Relaxed structures from a DFT study of Cl substituting for Si at the coincidence interface of C54 TiSi2(001) with Ti-terminated TiN(111)

They can include metastable forms and reference structures, such as a clean host or a free molecule. Learned potentials proposed many of the starting structures, and made any amorphous part.

A periodic cell (ClN57Si83Ti118), relaxed in r2SCAN with the first 59 atoms held:
259
Lattice="11.873 4.1324 0 2.3153 12.3972 0 -0.4881 -0.3071 22.7451" pbc="T T T"
N 1.489 0.721 18.71
N 5.993 2.881 18.668
N 3.136 3.07 18.7
N 7.623 5.269 18.695
N 4.684 5.479 18.718
N 9.222 7.666 18.739
N 3.45 8.088 18.72
N 10.833 10.036 18.676
N 7.937 10.29 18.726
N 2.166 10.709 18.737
N 12.441 12.46 18.709
N 9.554 12.662 18.678
N 6.671 12.865 18.701
N 11.152 15.067 18.676
N 10.489 5.062 18.759
N 1.853 5.725 18.753
N 12.097 7.457 18.769
N 6.315 7.886 18.763
N 5.061 10.464 18.775
Ti 6.109 4.567 19.762
Ti 10.93 11.698 19.77
Ti 0.026 -0.016 19.913
Ti 4.564 2.109 19.883
Ti 1.655 2.391 19.912
Ti 8.968 4.285 19.94
Ti 7.717 6.919 19.888
Ti 4.81 7.104 19.927
Ti 12.232 9.164 19.925
Ti 9.324 9.356 19.869
Ti 3.497 9.743 19.923
Ti 8.077 11.992 19.931
Ti 5.141 12.143 19.874
Ti 12.467 14.15 19.894
Ti 9.672 14.332 19.906
Ti 3.227 4.673 19.955
Ti 10.572 6.721 20.025
Ti 1.941 7.447 19.95
Ti 6.492 9.552 20.028
Si 1.203 1.204 22.134
Si 3.486 2.709 22.093
Si 8.522 5.519 22.101
Si 6.182 6.657 22.086
Si 1.659 9.376 22.079
Si 10.833 9.557 22.088
Si 8.543 10.79 22.101
Si 3.856 11.013 22.117
Si 8.488 13.602 22.071
Si 10.798 15.091 22.109
Si 3.765 5.577 22.229
Si 1.316 6.602 22.236
Ti 6.071 3.892 22.257
Ti 1.279 3.96 22.319
Ti 10.782 3.991 22.339
Ti 3.899 8.213 22.34
Ti 8.494 8.15 22.325
Ti 6.212 12.269 22.303
Ti 10.915 12.4 22.256
Si 10.831 6.714 22.496
Si 6.184 9.599 22.482
Ti 5.446 2.244 1.515
Ti 12.579 14.643 1.53
Si 7.885 3.648 1.576
Si 3.101 3.66 1.621
Si 5.393 4.992 1.594
Ti 7.832 6.374 1.615
Si 3.059 9.111 1.635
Ti 10.209 10.507 1.6
Si 3.09 11.892 1.621
Si 7.874 11.855 1.636
Si 12.629 11.902 1.595
Si 10.14 13.244 1.583
Si 5.373 13.263 1.605
Ti 0.732 2.223 1.72
Si 10.162 5.021 1.7
Ti 3.075 6.38 1.678
Si 5.515 7.766 1.681
Si 10.195 7.77 1.725
Si 7.829 9.112 1.715
Si 12.529 9.115 1.698
Ti 5.417 10.537 1.704
Si 5.583 3.613 3.7
Si 10.313 11.915 3.738
Si 7.824 13.253 3.711
Si 12.579 13.265 3.74
Ti 10.241 14.636 3.731
Si 0.739 0.818 3.829
Ti 3.151 2.247 3.756
Si 0.805 3.641 3.808
Si 10.335 3.617 3.768
Si 3.105 4.988 3.783
Si 7.867 4.957 3.771
Ti 5.529 6.344 3.759
Ti 10.278 6.363 3.838
Si 7.93 7.737 3.805
Si 3.147 7.776 3.763
Si 5.486 9.113 3.795
Si 10.245 9.135 3.794
Ti 3.124 10.507 3.787
Ti 7.89 10.513 3.795
Ti 12.642 10.529 3.785
Si 5.529 11.931 3.8
Si 4.42 1.553 5.846
Ti 4.363 4.266 5.842
Si 4.325 7.114 5.822
Ti 9.068 12.56 5.849
Si 1.938 2.875 5.923
Si 6.713 2.891 5.872
Ti 9.113 4.291 5.929
Si 1.996 5.695 5.927
Si 6.756 5.676 5.904
Ti 1.95 8.443 5.896
Ti 6.714 8.416 5.914
Ti 11.46 8.425 5.916
Si 4.361 9.821 5.919
Si 9.113 9.798 5.901
Si 6.664 11.154 5.894
Si 11.414 11.174 5.904
Si 11.492 13.955 5.885
Si 11.536 5.676 5.973
Si 9.055 7.029 5.957
Ti 4.316 12.558 5.952
Si 13.777 15.307 5.954
Si 4.284 5.768 7.784
Si 4.324 2.835 7.97
Ti 6.824 4.251 8.048
Si 6.758 7.05 8.038
Ti 4.409 8.391 8.043
Si 6.811 9.821 8.028
Si 11.562 9.818 8.038
Si 9.148 11.171 7.962
Ti 6.714 12.575 7.962
Si 9.185 13.923 7.987
Si 2.086 1.538 8.136
Ti 2.073 4.267 8.057
Si 9.208 5.687 8.092
Si 1.953 7.049 8.079
Si 11.464 7.07 8.066
Ti 9.151 8.447 8.092
Si 2.097 9.779 8.066
Si 4.344 11.134 8.078
Ti 11.517 12.555 8.066
Si 11.499 15.258 8.056
Ti 11.566 4.28 8.176
Si 8 11.926 9.921
Ti 5.693 2.325 10.07
Cl 5.654 4.86 10.108
Si 0.936 4.976 10.119
Ti 7.849 6.121 10.134
Ti 3.393 6.214 10.092
Ti 5.648 10.549 10.128
Ti 10.3 10.497 10.13
Ti 0.699 2.225 10.171
Si 3.208 8.856 10.248
Ti 12.839 14.741 10.152
Si 8.153 3.4 10.26
Si 10.306 7.893 10.341
Si 12.566 12.032 10.338
Si 10.288 13.145 10.324
Si 5.828 13.229 10.318
Si 3.048 3.407 10.422
Si 10.271 5.05 10.37
Si 5.686 7.942 10.35
Si 7.944 9.014 10.376
Si 3.453 11.824 10.355
Ti 8.055 11.958 12.404
Ti -0.092 0.022 12.534
Ti 4.414 2.159 12.502
Ti 8.967 4.353 12.505
Ti 6.109 4.552 12.459
Ti 10.558 6.665 12.515
Ti 1.975 7.414 12.473
Ti 12.094 9.092 12.474
Ti 6.433 9.544 12.55
Ti 3.54 9.889 12.492
Ti 5.12 12.155 12.529
Ti 9.664 14.38 12.476
Ti 1.599 2.388 12.627
Ti 3.169 4.788 12.606
Ti 7.679 7.01 12.606
Ti 4.783 7.187 12.59
Ti 9.327 9.323 12.577
Ti 10.94 11.742 12.555
Ti 12.523 14.098 12.645
N 2.966 1.423 13.734
N 7.451 3.632 13.699
N 4.583 3.842 13.684
N 1.67 4.068 13.712
N 9.062 6.015 13.735
N 6.181 6.226 13.703
N 3.299 6.458 13.75
N 10.684 8.362 13.742
N 4.913 8.852 13.713
N 2.074 9.057 13.707
N 12.327 10.781 13.682
N 9.421 11.013 13.698
N 6.551 11.228 13.69
N 11.012 13.406 13.729
N 8.152 13.621 13.668
N 12.64 15.793 13.741
N 0.084 1.658 13.756
N 7.812 8.639 13.774
N 3.637 11.475 13.75
Ti 5.946 2.893 14.893
Ti 7.564 5.291 14.927
Ti 4.704 5.501 14.937
Ti 1.809 5.715 14.942
Ti 10.819 10.068 14.926
Ti 7.926 10.29 14.939
Ti 5.045 10.495 14.941
Ti 12.425 12.453 14.94
Ti 9.539 12.677 14.908
Ti 6.658 12.886 14.912
Ti 11.143 15.069 14.948
Ti 1.471 0.708 14.962
Ti 3.084 3.106 14.958
Ti 10.451 5.061 14.957
Ti 12.079 7.461 14.96
Ti 9.197 7.681 14.969
Ti 6.309 7.896 14.974
Ti 3.417 8.125 14.955
Ti 2.167 10.721 14.957
N -0.028 -0.007 16.238
N 4.476 2.152 16.199
N 1.59 2.382 16.238
N 8.969 4.344 16.215
N 6.082 4.553 16.196
N 3.199 4.774 16.218
N 10.587 6.722 16.239
N 7.705 6.946 16.232
N 4.813 7.168 16.227
N 1.94 7.386 16.221
N 12.197 9.12 16.225
N 9.316 9.332 16.224
N 6.433 9.554 16.236
N 3.559 9.777 16.234
N 10.927 11.727 16.201
N 8.043 11.946 16.205
N 5.176 12.161 16.221
N 12.545 14.129 16.217
N 9.655 14.336 16.192
Ti 2.979 1.432 17.492
Ti 0.106 1.659 17.531
Ti 7.482 3.611 17.457
Ti 4.587 3.828 17.466
Ti 1.717 4.048 17.524
Ti 9.095 5.997 17.516
Ti 6.199 6.221 17.485
Ti 3.333 6.427 17.51
Ti 10.717 8.387 17.513
Ti 7.811 8.605 17.527
Ti 4.947 8.833 17.537
Ti 2.05 9.048 17.498
Ti 12.329 10.783 17.478
Ti 9.434 10.988 17.464
Ti 6.556 11.209 17.512
Ti 3.676 11.438 17.498
Ti 11.054 13.398 17.47
Ti 8.181 13.608 17.468
Ti 12.677 15.791 17.517

A periodic cell (ClN57Si83Ti118), relaxed in r2SCAN with the first 59 atoms held:
259
Lattice="11.873 4.1324 0 2.3153 12.3972 0 -0.4881 -0.3071 22.7451" pbc="T T T"
N 1.489 0.721 18.71
N 5.993 2.881 18.668
N 3.136 3.07 18.7
N 7.623 5.269 18.695
N 4.684 5.479 18.718
N 9.222 7.666 18.739
N 3.45 8.088 18.72
N 10.833 10.036 18.676
N 7.937 10.29 18.726
N 2.166 10.709 18.737
N 12.441 12.46 18.709
N 9.554 12.662 18.678
N 6.671 12.865 18.701
N 11.152 15.067 18.676
N 10.489 5.062 18.759
N 1.853 5.725 18.753
N 12.097 7.457 18.769
N 6.315 7.886 18.763
N 5.061 10.464 18.775
Ti 6.109 4.567 19.762
Ti 10.93 11.698 19.77
Ti 0.026 -0.016 19.913
Ti 4.564 2.109 19.883
Ti 1.655 2.391 19.912
Ti 8.968 4.285 19.94
Ti 7.717 6.919 19.888
Ti 4.81 7.104 19.927
Ti 12.232 9.164 19.925
Ti 9.324 9.356 19.869
Ti 3.497 9.743 19.923
Ti 8.077 11.992 19.931
Ti 5.141 12.143 19.874
Ti 12.467 14.15 19.894
Ti 9.672 14.332 19.906
Ti 3.227 4.673 19.955
Ti 10.572 6.721 20.025
Ti 1.941 7.447 19.95
Ti 6.492 9.552 20.028
Si 1.203 1.204 22.134
Si 3.486 2.709 22.093
Si 8.522 5.519 22.101
Si 6.182 6.657 22.086
Si 1.659 9.376 22.079
Si 10.833 9.557 22.088
Si 8.543 10.79 22.101
Si 3.856 11.013 22.117
Si 8.488 13.602 22.071
Si 10.798 15.091 22.109
Si 3.765 5.577 22.229
Si 1.316 6.602 22.236
Ti 6.071 3.892 22.257
Ti 1.279 3.96 22.319
Ti 10.782 3.991 22.339
Ti 3.899 8.213 22.34
Ti 8.494 8.15 22.325
Ti 6.212 12.269 22.303
Ti 10.915 12.4 22.256
Si 10.831 6.714 22.496
Si 6.184 9.599 22.482
Ti 5.401 2.254 1.526
Ti 12.536 14.65 1.53
Si 3.059 3.666 1.632
Si 7.835 3.653 1.595
Si 5.344 4.995 1.603
Ti 7.782 6.378 1.616
Si 3.011 9.097 1.626
Ti 10.159 10.517 1.6
Si 3.044 11.895 1.615
Si 12.586 11.912 1.599
Si 5.331 13.269 1.586
Si 10.091 13.259 1.574
Ti 0.689 2.228 1.711
Si 10.107 5.028 1.675
Ti 3.026 6.379 1.681
Si 5.457 7.752 1.7
Si 10.153 7.776 1.72
Si 7.788 9.114 1.712
Si 12.477 9.127 1.669
Ti 5.371 10.536 1.694
Si 7.824 11.868 1.657
Si 5.424 3.632 3.745
Si 10.147 11.936 3.739
Si 7.665 13.273 3.733
Si 12.42 13.283 3.733
Ti 10.076 14.651 3.749
Si 0.58 0.831 3.787
Ti 2.999 2.25 3.753
Si 10.168 3.636 3.76
Si 0.646 3.659 3.78
Si 2.967 4.989 3.788
Si 7.702 4.972 3.781
Ti 5.37 6.357 3.797
Ti 10.115 6.378 3.818
Si 3.019 7.772 3.785
Si 7.772 7.752 3.806
Si 5.356 9.112 3.777
Si 10.078 9.154 3.785
Ti 2.966 10.519 3.752
Ti 7.736 10.525 3.804
Ti 12.487 10.543 3.764
Si 5.39 11.933 3.786
Si 4.166 9.785 5.831
Si 4.248 1.613 5.885
Si 1.768 2.931 5.873
Si 6.526 2.939 5.922
Ti 4.184 4.325 5.919
Ti 8.945 4.322 5.932
Si 1.817 5.729 5.883
Si 6.598 5.696 5.946
Si 11.352 5.719 5.926
Si 4.129 7.067 5.91
Si 8.87 7.058 5.936
Ti 6.537 8.441 5.917
Ti 1.772 8.477 5.886
Ti 11.289 8.46 5.887
Si 8.945 9.838 5.913
Si 6.494 11.193 5.917
Si 11.246 11.223 5.876
Ti 4.141 12.609 5.88
Ti 8.902 12.6 5.868
Si 11.308 13.995 5.905
Si 13.609 15.335 5.91
Si 4.225 11.103 7.821
Si 1.874 1.654 7.999
Ti 1.801 4.314 7.977
Si 1.697 7.078 7.996
Si 11.2 7.1 8.031
Ti 4.119 8.483 8.03
Si 1.772 9.825 8.027
Si 11.251 9.857 7.975
Si 8.854 11.206 7.999
Ti 6.446 12.62 8.019
Si 8.928 13.953 8.014
Si 4.117 2.949 8.096
Ti 11.262 4.35 8.079
Si 4.155 5.746 8.065
Si 8.896 5.738 8.075
Si 6.42 7.073 8.067
Ti 8.86 8.465 8.085
Si 6.561 9.846 8.067
Ti 11.239 12.583 8.076
Si 11.187 15.315 8.094
Ti 6.499 4.329 8.161
Si 12.348 8.995 9.941
Si 7.656 11.902 10.015
Ti 0.498 2.16 10.1
Ti 5.499 2.276 10.122
Ti 2.76 6.266 10.101
Ti 10.1 10.5 10.119
Ti 5.187 10.628 10.11
Ti 12.58 14.886 10.144
Ti 7.582 6.272 10.164
Si 5.417 7.961 10.19
Cl 2.889 11.995 10.164
Si 2.791 3.542 10.324
Si 7.809 3.567 10.329
Si 9.942 5.189 10.297
Si 9.994 7.851 10.334
Si 7.769 9.1 10.338
Si 5.033 5.147 10.367
Si 2.993 8.829 10.363
Si 12.428 12.113 10.378
Si 9.991 13.087 10.365
Si 5.533 13.404 10.406
Ti 12.209 9.103 12.411
Ti 8.154 11.962 12.447
Ti -0.029 0 12.491
Ti 1.675 2.368 12.549
Ti 9.01 4.309 12.517
Ti 6.201 4.518 12.529
Ti 3.302 4.777 12.517
Ti 10.611 6.659 12.492
Ti 4.86 7.064 12.471
Ti 1.983 7.397 12.53
Ti 6.437 9.505 12.489
Ti 9.714 14.384 12.504
Ti 4.483 2.157 12.572
Ti 9.348 9.303 12.57
Ti 3.612 9.77 12.601
Ti 10.953 11.735 12.559
Ti 5.235 12.143 12.612
Ti 12.587 14.071 12.643
Ti 7.758 6.96 12.657
N 0.139 1.64 13.724
N 4.638 3.824 13.717
N 1.743 4.05 13.673
N 9.13 5.988 13.741
N 6.242 6.204 13.727
N 3.351 6.431 13.723
N 10.742 8.364 13.697
N 4.969 8.784 13.713
N 2.11 9.029 13.745
N 12.351 10.766 13.686
N 9.46 10.986 13.718
N 6.613 11.2 13.692
N 3.689 11.451 13.703
N 11.065 13.392 13.734
N 8.201 13.607 13.704
N 12.712 15.774 13.743
N 3.007 1.42 13.758
N 7.525 3.604 13.757
N 7.838 8.624 13.75
Ti 1.498 0.688 14.95
Ti 6 2.877 14.927
Ti 10.492 5.05 14.944
Ti 4.744 5.485 14.935
Ti 1.846 5.691 14.914
Ti 12.113 7.448 14.919
Ti 10.855 10.047 14.914
Ti 7.951 10.27 14.938
Ti 5.085 10.483 14.948
Ti 9.579 12.666 14.926
Ti 6.698 12.868 14.942
Ti 3.112 3.089 14.951
Ti 7.623 5.271 14.956
Ti 9.237 7.671 14.971
Ti 6.339 7.885 14.963
Ti 3.468 8.091 14.955
Ti 2.223 10.708 14.964
Ti 12.472 12.443 14.955
Ti 11.194 15.05 14.958
N 0.001 -0.015 16.236
N 4.495 2.148 16.206
N 1.612 2.376 16.223
N 9.005 4.335 16.223
N 6.108 4.548 16.207
N 3.223 4.767 16.21
N 10.618 6.717 16.226
N 7.734 6.94 16.234
N 4.842 7.152 16.23
N 1.966 7.367 16.22
N 12.225 9.106 16.208
N 9.343 9.322 16.221
N 6.457 9.539 16.237
N 3.584 9.758 16.24
N 10.951 11.712 16.204
N 8.067 11.934 16.213
N 5.196 12.149 16.227
N 12.577 14.115 16.226
N 9.688 14.326 16.206
Ti 2.987 1.425 17.492
Ti 0.119 1.658 17.52
Ti 7.496 3.608 17.465
Ti 4.596 3.825 17.473
Ti 1.726 4.046 17.514
Ti 9.111 5.996 17.522
Ti 6.213 6.219 17.487
Ti 3.341 6.423 17.506
Ti 10.73 8.383 17.507
Ti 7.823 8.599 17.526
Ti 4.956 8.828 17.534
Ti 2.061 9.041 17.504
Ti 12.338 10.774 17.475
Ti 9.443 10.979 17.464
Ti 6.566 11.201 17.516
Ti 3.689 11.433 17.503
Ti 11.065 13.392 17.475
Ti 8.19 13.604 17.477
Ti 12.691 15.788 17.512

A periodic cell (ClN57Si83Ti118), relaxed in r2SCAN with the first 59 atoms held:
259
Lattice="11.873 4.1324 0 2.3153 12.3972 0 -0.4881 -0.3071 22.7451" pbc="T T T"
N 1.489 0.721 18.71
N 5.993 2.881 18.668
N 3.136 3.07 18.7
N 7.623 5.269 18.695
N 4.684 5.479 18.718
N 9.222 7.666 18.739
N 3.45 8.088 18.72
N 10.833 10.036 18.676
N 7.937 10.29 18.726
N 2.166 10.709 18.737
N 12.441 12.46 18.709
N 9.554 12.662 18.678
N 6.671 12.865 18.701
N 11.152 15.067 18.676
N 10.489 5.062 18.759
N 1.853 5.725 18.753
N 12.097 7.457 18.769
N 6.315 7.886 18.763
N 5.061 10.464 18.775
Ti 6.109 4.567 19.762
Ti 10.93 11.698 19.77
Ti 0.026 -0.016 19.913
Ti 4.564 2.109 19.883
Ti 1.655 2.391 19.912
Ti 8.968 4.285 19.94
Ti 7.717 6.919 19.888
Ti 4.81 7.104 19.927
Ti 12.232 9.164 19.925
Ti 9.324 9.356 19.869
Ti 3.497 9.743 19.923
Ti 8.077 11.992 19.931
Ti 5.141 12.143 19.874
Ti 12.467 14.15 19.894
Ti 9.672 14.332 19.906
Ti 3.227 4.673 19.955
Ti 10.572 6.721 20.025
Ti 1.941 7.447 19.95
Ti 6.492 9.552 20.028
Si 1.203 1.204 22.134
Si 3.486 2.709 22.093
Si 8.522 5.519 22.101
Si 6.182 6.657 22.086
Si 1.659 9.376 22.079
Si 10.833 9.557 22.088
Si 8.543 10.79 22.101
Si 3.856 11.013 22.117
Si 8.488 13.602 22.071
Si 10.798 15.091 22.109
Si 3.765 5.577 22.229
Si 1.316 6.602 22.236
Ti 6.071 3.892 22.257
Ti 1.279 3.96 22.319
Ti 10.782 3.991 22.339
Ti 3.899 8.213 22.34
Ti 8.494 8.15 22.325
Ti 6.212 12.269 22.303
Ti 10.915 12.4 22.256
Si 10.831 6.714 22.496
Si 6.184 9.599 22.482
Ti 5.415 2.251 1.522
Ti 12.553 14.647 1.533
Si 3.07 3.666 1.625
Si 7.858 3.651 1.589
Si 5.362 4.996 1.603
Ti 7.801 6.376 1.617
Si 3.034 9.106 1.639
Ti 10.179 10.513 1.595
Si 3.064 11.886 1.625
Si 7.846 11.863 1.646
Si 12.607 11.915 1.597
Si 5.342 13.26 1.589
Si 10.111 13.257 1.579
Ti 0.705 2.21 1.705
Si 10.125 5.017 1.69
Ti 3.047 6.383 1.681
Si 5.478 7.761 1.697
Si 10.165 7.768 1.716
Si 7.803 9.112 1.713
Si 12.497 9.144 1.655
Ti 5.391 10.54 1.707
Ti 3.075 2.245 3.732
Si 5.49 3.628 3.734
Si 0.657 3.671 3.72
Si 10.215 11.93 3.727
Si 7.724 13.261 3.72
Si 12.488 13.276 3.739
Ti 10.143 14.648 3.748
Si 0.657 0.821 3.825
Si 10.246 3.627 3.774
Si 3.03 4.987 3.788
Si 7.767 4.963 3.781
Ti 5.434 6.351 3.787
Ti 10.185 6.367 3.829
Si 7.835 7.744 3.805
Si 3.08 7.776 3.786
Si 5.402 9.113 3.796
Si 10.147 9.15 3.774
Ti 3.03 10.517 3.789
Ti 7.79 10.523 3.798
Ti 12.553 10.541 3.765
Si 5.434 11.941 3.817
Si 1.816 3.049 5.702
Ti 8.979 12.591 5.842
Si 4.35 1.606 5.868
Si 6.598 2.925 5.917
Ti 4.244 4.297 5.912
Ti 9.01 4.303 5.938
Si 1.892 5.728 5.905
Si 6.664 5.682 5.941
Si 11.417 5.704 5.945
Si 4.204 7.044 5.891
Si 8.933 7.02 5.948
Ti 6.607 8.422 5.917
Ti 11.361 8.435 5.877
Ti 1.848 8.463 5.897
Si 4.259 9.813 5.884
Si 9.004 9.785 5.877
Si 6.572 11.194 5.915
Si 11.318 11.212 5.868
Si 11.396 13.993 5.899
Ti 4.215 12.608 5.996
Si 13.669 15.331 5.965
Si 9.065 11.155 7.897
Ti 1.898 4.198 7.98
Si 1.81 7.054 8.001
Ti 4.235 8.425 8.008
Si 6.668 9.828 8.012
Si 11.376 9.843 7.96
Ti 6.545 12.619 8.007
Si 9.056 13.921 7.99
Si 4.362 3.006 8.083
Ti 6.642 4.32 8.149
Si 4.256 5.721 8.052
Si 9.047 5.682 8.108
Si 6.547 7.04 8.09
Si 11.181 7.131 8.061
Ti 8.965 8.44 8.085
Si 1.915 9.806 8.089
Si 4.207 11.017 8.058
Ti 11.379 12.574 8.065
Si 11.316 15.302 8.097
Cl 1.909 1.512 8.152
Ti 11.473 4.318 8.172
Si 12.49 9.04 9.933
Si 7.991 11.833 9.852
Ti 0.596 2.258 10.09
Ti 5.63 2.263 10.095
Ti 2.892 6.28 10.1
Ti 10.193 10.494 10.097
Ti 5.553 10.575 10.122
Ti 7.753 6.242 10.178
Si 5.498 7.923 10.204
Si 3.03 8.903 10.23
Ti 12.597 14.735 10.178
Si 7.896 3.57 10.323
Si 10.105 7.863 10.337
Si 12.488 11.951 10.349
Si 10.201 13.143 10.335
Si 2.975 3.473 10.373
Si 5.134 5.134 10.355
Si 10.198 5.05 10.359
Si 7.842 9.112 10.36
Si 3.252 11.594 10.395
Si 6.077 13.08 10.543
Ti 12.18 9.119 12.396
Ti 8.052 11.958 12.377
Ti 4.46 2.156 12.547
Ti 8.999 4.331 12.529
Ti 6.203 4.516 12.544
Ti 3.297 4.794 12.526
Ti 10.594 6.67 12.502
Ti 4.851 7.089 12.489
Ti 1.988 7.43 12.51
Ti 6.429 9.494 12.528
Ti 3.558 9.846 12.509
Ti 9.703 14.377 12.496
Ti -0.082 0.025 12.551
Ti 1.64 2.394 12.574
Ti 9.34 9.312 12.568
Ti 10.946 11.74 12.55
Ti 5.115 12.129 12.571
Ti 7.737 6.967 12.663
Ti 12.554 14.097 12.682
N 2.986 1.418 13.736
N 0.117 1.665 13.742
N 4.63 3.831 13.708
N 1.731 4.07 13.661
N 6.227 6.206 13.726
N 3.343 6.446 13.722
N 10.73 8.376 13.703
N 4.938 8.802 13.696
N 2.101 9.049 13.733
N 12.349 10.779 13.674
N 9.433 11.002 13.687
N 6.562 11.203 13.682
N 11.04 13.391 13.743
N 8.176 13.6 13.683
N 7.516 3.597 13.759
N 9.113 6.002 13.754
N 7.832 8.628 13.76
N 3.638 11.451 13.762
N 12.674 15.783 13.769
Ti 5.982 2.879 14.92
Ti 3.106 3.103 14.949
Ti 4.736 5.492 14.939
Ti 1.838 5.7 14.908
Ti 12.102 7.464 14.927
Ti 3.452 8.105 14.942
Ti 10.847 10.058 14.908
Ti 7.943 10.277 14.93
Ti 5.063 10.479 14.939
Ti 9.557 12.661 14.91
Ti 6.672 12.87 14.922
Ti 1.488 0.709 14.959
Ti 10.48 5.061 14.966
Ti 7.606 5.272 14.961
Ti 9.225 7.681 14.973
Ti 6.33 7.884 14.967
Ti 2.194 10.705 14.979
Ti 12.454 12.441 14.952
Ti 11.172 15.056 14.972
N -0.01 -0.009 16.244
N 4.484 2.145 16.199
N 1.604 2.382 16.224
N 8.993 4.339 16.232
N 6.098 4.546 16.208
N 3.215 4.77 16.209
N 10.612 6.726 16.233
N 7.725 6.945 16.235
N 4.831 7.159 16.227
N 1.959 7.373 16.216
N 12.218 9.119 16.209
N 9.332 9.332 16.217
N 6.446 9.545 16.231
N 3.575 9.762 16.237
N 10.939 11.717 16.2
N 8.052 11.938 16.204
N 5.184 12.151 16.22
N 12.564 14.116 16.233
N 9.671 14.324 16.205
Ti 2.984 1.428 17.491
Ti 0.114 1.662 17.529
Ti 7.49 3.608 17.466
Ti 4.591 3.825 17.469
Ti 1.723 4.048 17.514
Ti 9.105 5.999 17.522
Ti 6.208 6.22 17.488
Ti 3.338 6.423 17.504
Ti 10.726 8.388 17.505
Ti 7.817 8.603 17.527
Ti 4.951 8.829 17.534
Ti 2.058 9.042 17.504
Ti 12.334 10.778 17.473
Ti 9.439 10.983 17.461
Ti 6.561 11.204 17.512
Ti 3.684 11.435 17.501
Ti 11.06 13.391 17.474
Ti 8.185 13.603 17.471
Ti 12.684 15.79 17.522
